Relaxed crystal structures

Ti3MnC3N (Pm-3m), relaxed in r2SCAN:
{"group": "Pm-3m", "cell": {"a": 4.262}, "sites": [["Mn", "1a", 0, 0, 0], ["Ti", "3c", 0, 0.5, 0.5], ["C", "3d", 0.5, 0, 0], ["N", "1b", 0.5, 0.5, 0.5]]}

MnNb3N4 (Pm-3m), relaxed in r2SCAN:
{"group": "Pm-3m", "cell": {"a": 4.385}, "sites": [["Mn", "1a", 0, 0, 0], ["Nb", "3c", 0, 0.5, 0.5], ["N", "3d", 0.5, 0, 0], ["N", "1b", 0.5, 0.5, 0.5]]}

MnHf3CN3 (Pm-3m), relaxed in r2SCAN:
{"group": "Pm-3m", "cell": {"a": 4.525}, "sites": [["Mn", "1a", 0, 0, 0], ["Hf", "3c", 0, 0.5, 0.5], ["N", "3d", 0.5, 0, 0], ["C", "1b", 0.5, 0.5, 0.5]]}

MnTi3N4 (I4/mmm), relaxed in r2SCAN:
{"group": "I4/mmm", "cell": {"a": 4.225, "c": 16.922}, "sites": [["Mn", "4e", 0, 0, 0.1256], ["Ti", "4c", 0, 0.5, 0], ["Ti", "4d", 0, 0.5, 0.25], ["Ti", "4e", 0, 0, 0.3772], ["N", "2a", 0, 0, 0], ["N", "2b", 0, 0, 0.5], ["N", "4e", 0, 0, 0.2513], ["N", "8g", 0, 0.5, 0.1252]]}
